Relaxed structures from a DFT study of Ga on Al's site at the threading edge (a-type) dislocation in AlN (P63mc)

They can include metastable forms and reference structures, such as a clean host or a free molecule. Learned potentials proposed many of the starting structures, and made any amorphous part.

The defect in the dipole's cell (Al339GaN340, charge -2), relaxed in r2SCAN:
680
Lattice="26.4386 0 -0.0002 1.6211 26.9622 -0.0001 0 0 9.9566" pbc="T T T"
Ga 24.23 21.659 0.039
N 6.076 8.877 1.842
N 8.925 9.106 1.823
N 22.108 16.176 1.813
N 19.222 16.332 1.847
N 20.717 18.927 1.826
N 18.988 0.124 1.893
N 22.249 0.146 1.895
N 15.701 0.253 1.893
N 25.58 0.315 1.892
N 12.383 0.449 1.892
N 2.455 0.486 1.892
N 5.769 0.654 1.896
N 9.061 0.691 1.9
N 17.412 2.831 1.893
N 20.624 2.79 1.891
N 23.851 2.841 1.893
N 0.691 2.987 1.893
N 14.156 2.968 1.897
N 4.001 3.167 1.896
N 10.832 3.189 1.889
N 7.373 3.382 1.907
N 19.071 5.48 1.888
N 22.216 5.475 1.888
N 15.932 5.569 1.891
N 25.384 5.554 1.89
N 2.147 5.717 1.894
N 12.781 5.738 1.883
N 5.378 5.955 1.901
N 8.543 6.442 1.889
N 17.612 8.226 1.882
N 20.651 8.165 1.88
N 23.699 8.203 1.879
N 26.725 8.339 1.879
N 14.605 8.374 1.885
N 3.247 8.561 1.874
N 11.649 8.558 1.879
N 19.163 10.896 1.871
N 22.148 10.876 1.869
N 16.21 11.047 1.878
N 25.119 10.991 1.87
N 1.604 11.221 1.874
N 13.286 11.25 1.88
N 4.501 11.473 1.865
N 10.445 11.584 1.863
N 7.425 11.67 1.853
N 20.65 13.55 1.854
N 23.606 13.622 1.856
N 17.726 13.708 1.868
N 14.821 13.939 1.877
N 26.501 13.894 1.87
N 2.984 14.112 1.869
N 11.928 14.189 1.873
N 5.932 14.287 1.867
N 8.943 14.308 1.869
N 16.347 16.618 1.871
N 24.954 16.568 1.868
N 1.46 16.763 1.865
N 13.431 16.836 1.875
N 4.425 16.928 1.87
N 7.438 16.998 1.874
N 10.454 16.966 1.875
N 23.268 19.208 1.873
N 17.953 19.274 1.855
N 26.28 19.401 1.853
N 15.025 19.483 1.872
N 2.851 19.558 1.87
N 12.021 19.619 1.878
N 5.905 19.659 1.877
N 8.971 19.68 1.879
N 20.276 21.746 1.895
N 16.966 22.022 1.888
N 27.552 22.127 1.88
N 13.759 22.216 1.886
N 4.279 22.267 1.883
N 7.439 22.341 1.885
N 10.593 22.324 1.886
N 22.238 24.375 1.897
N 18.876 24.496 1.892
N 25.658 24.624 1.883
N 15.546 24.722 1.889
N 2.529 24.791 1.888
N 5.798 24.938 1.89
N 12.264 24.922 1.891
N 9.037 25 1.892
N 24.371 21.952 1.999
Al 22.108 17.898 2.424
Al 19.26 18.106 2.446
Al 24.827 18.416 2.437
Al 21.723 20.441 2.407
Al 18.517 21.005 2.443
Al 25.968 21.18 2.431
Al 20.533 23.543 2.448
Al 24.031 23.65 2.443
Al 19.015 1.926 2.471
Al 22.243 1.943 2.471
Al 15.764 2.046 2.474
Al 25.52 2.093 2.473
Al 12.474 2.22 2.481
Al 2.38 2.268 2.474
Al 5.719 2.458 2.473
Al 9.067 2.516 2.475
Al 17.483 4.627 2.477
Al 20.642 4.584 2.475
Al 23.816 4.634 2.475
Al 0.585 4.771 2.477
Al 14.328 4.756 2.484
Al 3.827 4.952 2.475
Al 7.162 5.206 2.47
Al 19.116 7.274 2.478
Al 22.187 7.268 2.477
Al 25.255 7.348 2.478
Al 16.063 7.365 2.483
Al 1.851 7.503 2.481
Al 13.049 7.526 2.491
Al 4.805 7.716 2.479
Al 10.048 7.807 2.493
Al 7.576 8.052 2.457
Al 17.648 10.018 2.478
Al 20.653 9.954 2.475
Al 23.666 9.994 2.474
Al 26.647 10.136 2.476
Al 14.686 10.174 2.481
Al 3.137 10.359 2.474
Al 11.746 10.385 2.474
Al 6.022 10.633 2.472
Al 8.91 10.791 2.471
Al 19.156 12.677 2.471
Al 22.149 12.658 2.467
Al 16.214 12.843 2.476
Al 25.121 12.783 2.469
Al 1.587 13.027 2.47
Al 13.298 13.06 2.475
Al 4.502 13.253 2.473
Al 10.408 13.34 2.479
Al 7.436 13.415 2.477
Al 20.64 15.313 2.457
Al 23.625 15.4 2.458
Al 17.718 15.496 2.468
Al 14.828 15.745 2.473
Al 26.483 15.71 2.462
Al 2.978 15.905 2.469
Al 11.911 15.968 2.478
Al 5.94 16.059 2.475
Al 8.936 16.079 2.478
Al 16.434 18.423 2.467
Al 1.371 18.562 2.456
Al 13.49 18.626 2.473
Al 4.39 18.713 2.469
Al 10.48 18.749 2.475
Al 7.436 18.779 2.474
Al 2.713 21.34 2.458
Al 15.308 21.256 2.462
Al 5.866 21.444 2.469
Al 12.146 21.402 2.469
Al 9.005 21.465 2.471
Al 17.159 23.798 2.461
Al 27.342 23.89 2.453
Al 4.187 24.047 2.466
Al 13.863 24.003 2.466
Al 7.423 24.131 2.469
Al 10.631 24.114 2.469
Al 22.245 26.195 2.462
Al 18.947 26.295 2.465
Al 25.574 26.382 2.46
Al 15.627 26.505 2.47
Al 2.45 26.564 2.469
Al 5.759 26.727 2.47
Al 12.298 26.72 2.47
Al 9.038 26.802 2.47
Al 11.307 4.833 2.577
N 7.528 8.02 4.318
N 6.022 10.615 4.345
N 8.902 10.768 4.325
N 7.441 13.397 4.35
N 20.627 15.277 4.332
N 23.646 15.355 4.336
N 22.121 17.836 4.289
N 19.252 18.075 4.314
N 24.855 18.366 4.342
N 21.69 20.511 4.35
N 26.039 21.161 4.346
N 19.011 1.953 4.382
N 22.245 1.976 4.381
N 15.757 2.073 4.383
N 25.523 2.129 4.38
N 2.383 2.3 4.383
N 12.459 2.263 4.386
N 5.723 2.487 4.391
N 9.072 2.547 4.396
N 17.481 4.638 4.378
N 20.641 4.598 4.377
N 23.815 4.651 4.377
N 0.581 4.788 4.378
N 14.317 4.774 4.38
N 11.178 4.947 4.356
N 3.817 4.966 4.381
N 7.148 5.212 4.39
N 19.114 7.27 4.371
N 22.185 7.267 4.37
N 25.251 7.344 4.368
N 16.064 7.356 4.372
N 1.836 7.489 4.365
N 13.063 7.509 4.37
N 4.77 7.689 4.359
N 10.08 7.722 4.367
N 20.649 9.941 4.363
N 17.639 10.001 4.366
N 23.67 9.979 4.362
N 26.657 10.114 4.363
N 14.677 10.153 4.369
N 3.144 10.335 4.362
N 11.738 10.353 4.371
N 22.151 12.634 4.352
N 19.141 12.652 4.355
N 16.196 12.819 4.363
N 25.141 12.752 4.354
N 1.605 12.999 4.361
N 13.28 13.033 4.369
N 4.517 13.233 4.357
N 10.394 13.317 4.356
N 17.701 15.47 4.351
N 14.811 15.719 4.365
N 26.503 15.676 4.353
N 2.997 15.882 4.358
N 11.899 15.949 4.364
N 5.952 16.044 4.359
N 8.935 16.066 4.361
N 16.43 18.398 4.359
N 1.391 18.54 4.353
N 13.487 18.612 4.367
N 4.403 18.704 4.363
N 10.48 18.742 4.368
N 7.443 18.774 4.367
N 18.514 21.012 4.37
N 2.732 21.345 4.364
N 15.309 21.26 4.376
N 12.149 21.407 4.376
N 5.874 21.451 4.373
N 9.01 21.471 4.374
N 20.527 23.582 4.377
N 17.155 23.825 4.377
N 24.016 23.762 4.373
N 27.354 23.931 4.374
N 13.86 24.024 4.379
N 4.196 24.072 4.377
N 7.429 24.149 4.379
N 10.632 24.13 4.379
N 22.242 26.24 4.385
N 18.94 26.329 4.382
N 25.578 26.44 4.376
N 15.619 26.538 4.381
N 2.458 26.605 4.38
N 12.295 26.749 4.385
N 5.767 26.757 4.383
N 9.041 26.826 4.385
Al 10.835 3.244 4.948
Al 12.759 5.736 4.945
Al 5.349 5.963 4.945
Al 8.504 6.513 4.93
Al 8.905 9.058 4.942
Al 24.956 16.558 4.942
Al 20.777 18.897 4.903
Al 20.318 21.742 4.921
Al 16.995 22.026 4.949
Al 18.996 0.137 4.956
Al 22.256 0.163 4.957
Al 15.708 0.27 4.956
Al 25.574 0.337 4.962
Al 2.448 0.508 4.961
Al 12.386 0.476 4.957
Al 5.764 0.673 4.959
Al 9.058 0.706 4.958
Al 17.418 2.841 4.959
Al 20.629 2.799 4.96
Al 23.852 2.856 4.959
Al 0.685 3.005 4.96
Al 14.161 2.985 4.955
Al 3.991 3.187 4.958
Al 7.365 3.401 4.955
Al 19.076 5.483 4.962
Al 22.217 5.48 4.961
Al 15.937 5.57 4.96
Al 25.378 5.562 4.959
Al 2.131 5.723 4.955
Al 17.613 8.22 4.966
Al 20.652 8.163 4.964
Al 23.699 8.2 4.963
Al 26.721 8.332 4.963
Al 14.606 8.364 4.968
Al 3.235 8.544 4.963
Al 11.637 8.53 4.963
Al 6.065 8.857 4.953
Al 19.159 10.887 4.965
Al 22.152 10.87 4.963
Al 16.202 11.034 4.966
Al 25.128 10.982 4.962
Al 1.611 11.207 4.961
Al 13.275 11.23 4.966
Al 4.507 11.459 4.961
Al 7.427 11.648 4.96
Al 10.421 11.554 4.964
Al 20.65 13.542 4.96
Al 23.62 13.613 4.958
Al 17.719 13.698 4.961
Al 14.809 13.92 4.964
Al 26.511 13.884 4.955
Al 2.993 14.1 4.961
Al 11.909 14.167 4.967
Al 5.937 14.275 4.963
Al 8.936 14.296 4.963
Al 22.119 16.168 4.952
Al 19.231 16.327 4.951
Al 16.348 16.6 4.959
Al 1.459 16.757 4.957
Al 13.426 16.819 4.966
Al 4.425 16.92 4.963
Al 7.435 16.991 4.964
Al 10.449 16.956 4.966
Al 23.255 19.132 4.97
Al 18 19.249 4.959
Al 26.259 19.391 4.96
Al 15.047 19.468 4.965
Al 2.835 19.554 4.96
Al 12.028 19.612 4.966
Al 5.897 19.658 4.964
Al 8.97 19.678 4.965
Al 24.531 22.075 4.972
Al 27.541 22.136 4.959
Al 13.771 22.222 4.96
Al 4.263 22.273 4.961
Al 7.433 22.348 4.962
Al 10.595 22.329 4.962
Al 22.258 24.396 4.959
Al 18.896 24.509 4.952
Al 15.558 24.738 4.957
Al 25.655 24.659 4.978
Al 2.515 24.81 4.961
Al 12.266 24.935 4.959
Al 5.79 24.953 4.961
Al 9.034 25.012 4.96
N 6.076 8.877 6.82
N 8.925 9.106 6.802
N 22.148 10.877 6.847
N 25.119 10.992 6.849
N 4.501 11.474 6.843
N 10.445 11.584 6.841
N 7.425 11.67 6.831
N 20.651 13.553 6.834
N 23.606 13.625 6.834
N 17.726 13.708 6.845
N 26.501 13.894 6.846
N 2.984 14.112 6.847
N 5.932 14.287 6.845
N 8.943 14.308 6.847
N 22.11 16.187 6.807
N 19.221 16.333 6.824
N 16.347 16.618 6.849
N 24.956 16.566 6.832
N 1.461 16.763 6.843
N 4.426 16.928 6.849
N 20.716 18.903 6.752
N 23.288 19.217 6.835
N 17.956 19.274 6.841
N 26.285 19.392 6.826
N 2.851 19.558 6.848
N 20.246 21.755 6.828
N 24.447 21.972 6.751
N 27.562 22.128 6.838
N 18.991 0.12 6.872
N 22.251 0.141 6.873
N 15.701 0.253 6.871
N 25.578 0.314 6.872
N 12.382 0.449 6.87
N 2.455 0.486 6.87
N 5.769 0.654 6.874
N 9.061 0.691 6.878
N 17.413 2.83 6.872
N 20.625 2.789 6.87
N 23.851 2.841 6.871
N 0.691 2.987 6.872
N 14.156 2.968 6.875
N 4.001 3.167 6.875
N 10.833 3.189 6.867
N 7.373 3.382 6.885
N 19.072 5.479 6.867
N 22.216 5.475 6.866
N 15.933 5.568 6.869
N 25.384 5.554 6.868
N 2.147 5.717 6.872
N 12.781 5.738 6.861
N 5.378 5.955 6.88
N 8.543 6.442 6.867
N 17.612 8.226 6.861
N 20.651 8.165 6.858
N 23.699 8.203 6.858
N 26.725 8.339 6.857
N 14.605 8.374 6.863
N 3.247 8.561 6.853
N 11.649 8.558 6.858
N 19.163 10.897 6.85
N 16.21 11.047 6.856
N 1.604 11.221 6.852
N 13.287 11.25 6.858
N 14.821 13.939 6.855
N 11.928 14.189 6.851
N 13.431 16.836 6.853
N 7.438 16.997 6.852
N 10.454 16.966 6.854
N 15.026 19.483 6.851
N 12.021 19.619 6.856
N 5.905 19.659 6.855
N 8.971 19.68 6.857
N 16.96 22.025 6.851
N 13.757 22.217 6.861
N 4.279 22.266 6.857
N 7.439 22.341 6.862
N 10.592 22.324 6.863
N 22.235 24.358 6.877
N 18.873 24.496 6.868
N 25.665 24.622 6.877
N 15.545 24.722 6.866
N 2.532 24.792 6.864
N 5.799 24.937 6.867
N 12.264 24.922 6.869
N 9.036 25 6.87
Al 7.162 5.206 7.449
Al 7.576 8.052 7.435
Al 8.91 10.791 7.45
Al 22.15 12.659 7.446
Al 25.121 12.784 7.448
Al 1.587 13.027 7.448
Al 20.64 15.318 7.441
Al 23.63 15.403 7.44
Al 17.719 15.496 7.446
Al 26.484 15.709 7.443
Al 2.979 15.904 7.449
Al 22.118 17.918 7.424
Al 19.266 18.105 7.435
Al 16.433 18.422 7.448
Al 24.846 18.404 7.449
Al 1.377 18.56 7.448
Al 4.392 18.713 7.449
Al 21.557 20.44 7.432
Al 18.491 21.016 7.428
Al 25.987 21.17 7.436
Al 2.716 21.341 7.446
Al 15.304 21.258 7.437
Al 5.866 21.444 7.447
Al 12.145 21.403 7.446
Al 9.005 21.465 7.449
Al 20.517 23.538 7.435
Al 17.154 23.798 7.438
Al 27.354 23.884 7.444
Al 4.189 24.046 7.445
Al 13.862 24.003 7.443
Al 7.423 24.13 7.447
Al 10.631 24.114 7.447
Al 22.249 26.184 7.448
Al 18.946 26.295 7.443
Al 15.626 26.505 7.447
Al 2.451 26.564 7.45
Al 5.759 26.726 7.448
Al 12.298 26.72 7.447
Al 9.038 26.802 7.448
Al 19.016 1.923 7.45
Al 22.243 1.94 7.451
Al 15.764 2.045 7.452
Al 25.519 2.091 7.455
Al 12.474 2.221 7.459
Al 2.38 2.267 7.453
Al 5.719 2.458 7.451
Al 9.067 2.516 7.454
Al 17.484 4.626 7.456
Al 20.643 4.583 7.454
Al 23.816 4.633 7.454
Al 0.585 4.77 7.456
Al 14.328 4.756 7.462
Al 3.827 4.952 7.454
Al 19.116 7.274 7.457
Al 22.187 7.268 7.455
Al 25.255 7.348 7.457
Al 16.063 7.365 7.461
Al 1.851 7.503 7.459
Al 13.049 7.526 7.47
Al 4.805 7.716 7.457
Al 10.048 7.807 7.471
Al 17.649 10.018 7.457
Al 20.653 9.955 7.453
Al 23.666 9.995 7.453
Al 26.647 10.136 7.454
Al 14.686 10.174 7.459
Al 3.137 10.359 7.452
Al 11.746 10.385 7.453
Al 6.022 10.633 7.45
Al 19.156 12.678 7.45
Al 16.214 12.843 7.454
Al 13.298 13.06 7.453
Al 4.502 13.253 7.452
Al 10.408 13.34 7.458
Al 7.436 13.415 7.455
Al 14.828 15.745 7.451
Al 11.911 15.968 7.456
Al 5.941 16.059 7.454
Al 8.937 16.079 7.456
Al 13.49 18.626 7.452
Al 10.48 18.749 7.453
Al 7.437 18.779 7.452
Al 24.025 23.599 7.458
Al 25.572 26.377 7.462
Al 11.307 4.833 7.556
N 11.177 4.949 9.334
N 19.114 7.27 9.349
N 22.185 7.266 9.348
N 25.25 7.342 9.347
N 1.835 7.488 9.344
N 13.063 7.509 9.348
N 4.771 7.688 9.337
N 10.08 7.722 9.346
N 7.528 8.02 9.296
N 20.65 9.942 9.341
N 17.641 10.003 9.344
N 23.669 9.979 9.34
N 26.656 10.113 9.341
N 14.677 10.153 9.347
N 3.145 10.332 9.341
N 11.739 10.353 9.35
N 6.023 10.614 9.323
N 8.903 10.768 9.304
N 22.152 12.637 9.33
N 19.147 12.66 9.334
N 16.197 12.818 9.341
N 25.14 12.751 9.333
N 1.608 12.992 9.339
N 13.28 13.033 9.347
N 4.519 13.23 9.335
N 10.394 13.317 9.334
N 7.442 13.397 9.328
N 20.643 15.298 9.313
N 23.653 15.359 9.315
N 17.702 15.467 9.33
N 14.812 15.718 9.343
N 26.514 15.658 9.334
N 3.003 15.876 9.337
N 11.9 15.948 9.342
N 5.954 16.043 9.337
N 8.936 16.066 9.339
N 22.181 17.913 9.28
N 19.257 18.068 9.304
N 24.914 18.312 9.322
N 16.426 18.396 9.336
N 1.422 18.526 9.336
N 13.485 18.611 9.345
N 4.415 18.703 9.342
N 10.481 18.741 9.346
N 7.446 18.773 9.345
N 21.373 20.506 9.274
N 26.172 21.146 9.3
N 2.769 21.35 9.349
N 19.011 1.95 9.36
N 22.246 1.966 9.36
N 15.756 2.075 9.361
N 25.52 2.118 9.36
N 2.382 2.299 9.361
N 12.457 2.265 9.364
N 5.723 2.488 9.369
N 9.072 2.549 9.374
N 17.482 4.638 9.357
N 20.642 4.595 9.356
N 23.815 4.647 9.356
N 0.579 4.785 9.356
N 14.316 4.775 9.358
N 3.816 4.965 9.359
N 7.148 5.212 9.369
N 16.065 7.356 9.351
N 18.426 21.035 9.351
N 15.285 21.263 9.353
N 12.143 21.407 9.353
N 5.886 21.452 9.35
N 9.012 21.471 9.352
N 20.491 23.581 9.362
N 23.99 23.688 9.358
N 17.139 23.833 9.356
N 27.37 23.928 9.355
N 13.855 24.027 9.358
N 4.203 24.076 9.356
N 10.631 24.131 9.357
N 7.431 24.15 9.357
N 22.239 26.227 9.365
N 18.934 26.334 9.359
N 25.571 26.403 9.367
N 15.616 26.543 9.359
N 2.459 26.604 9.359
N 5.768 26.759 9.362
N 9.042 26.827 9.363
N 12.294 26.751 9.364
Al 18.997 0.131 9.932
Al 22.257 0.144 9.934
Al 15.705 0.273 9.935
Al 25.565 0.316 9.938
Al 2.447 0.508 9.939
Al 12.384 0.479 9.936
Al 5.764 0.674 9.937
Al 9.058 0.707 9.936
Al 17.418 2.84 9.937
Al 20.631 2.794 9.938
Al 23.851 2.85 9.937
Al 0.682 3 9.938
Al 14.16 2.986 9.933
Al 3.99 3.186 9.936
Al 10.835 3.245 9.927
Al 7.364 3.402 9.934
Al 19.076 5.482 9.94
Al 22.217 5.479 9.939
Al 15.937 5.57 9.938
Al 25.377 5.56 9.937
Al 2.13 5.721 9.933
Al 12.759 5.736 9.923
Al 5.349 5.963 9.923
Al 8.505 6.513 9.908
Al 17.614 8.221 9.944
Al 20.652 8.163 9.942
Al 23.699 8.2 9.941
Al 26.72 8.33 9.941
Al 14.607 8.364 9.946
Al 3.235 8.542 9.941
Al 11.637 8.53 9.941
Al 6.065 8.856 9.931
Al 8.905 9.058 9.92
Al 19.162 10.892 9.943
Al 22.152 10.873 9.941
Al 16.203 11.034 9.945
Al 25.128 10.982 9.94
Al 1.612 11.203 9.939
Al 13.275 11.23 9.944
Al 4.508 11.457 9.939
Al 7.427 11.648 9.938
Al 10.421 11.554 9.942
Al 20.657 13.556 9.936
Al 23.619 13.619 9.936
Al 17.72 13.697 9.94
Al 14.81 13.92 9.942
Al 26.515 13.876 9.934
Al 2.994 14.097 9.938
Al 11.91 14.167 9.945
Al 5.938 14.274 9.941
Al 8.936 14.295 9.942
Al 22.14 16.219 9.912
Al 19.232 16.327 9.931
Al 16.35 16.601 9.937
Al 24.971 16.555 9.925
Al 1.463 16.751 9.933
Al 13.427 16.818 9.944
Al 4.427 16.92 9.94
Al 7.436 16.991 9.943
Al 10.45 16.956 9.945
Al 20.786 18.9 9.917
Al 17.997 19.256 9.928
Al 23.357 19.343 9.892
Al 26.279 19.399 9.916
Al 15.044 19.469 9.942
Al 2.846 19.559 9.936
Al 12.027 19.612 9.944
Al 5.903 19.659 9.942
Al 8.972 19.678 9.944
Al 20.21 21.745 9.925
Al 16.953 22.037 9.938
Al 27.557 22.133 9.937
Al 13.76 22.224 9.939
Al 4.28 22.278 9.941
Al 7.438 22.349 9.941
Al 10.593 22.33 9.941
Al 22.266 24.362 9.926
Al 18.884 24.516 9.93
Al 25.615 24.566 9.933
Al 15.55 24.745 9.936
Al 2.515 24.809 9.938
Al 12.263 24.938 9.938
Al 5.793 24.955 9.939
Al 9.034 25.014 9.939
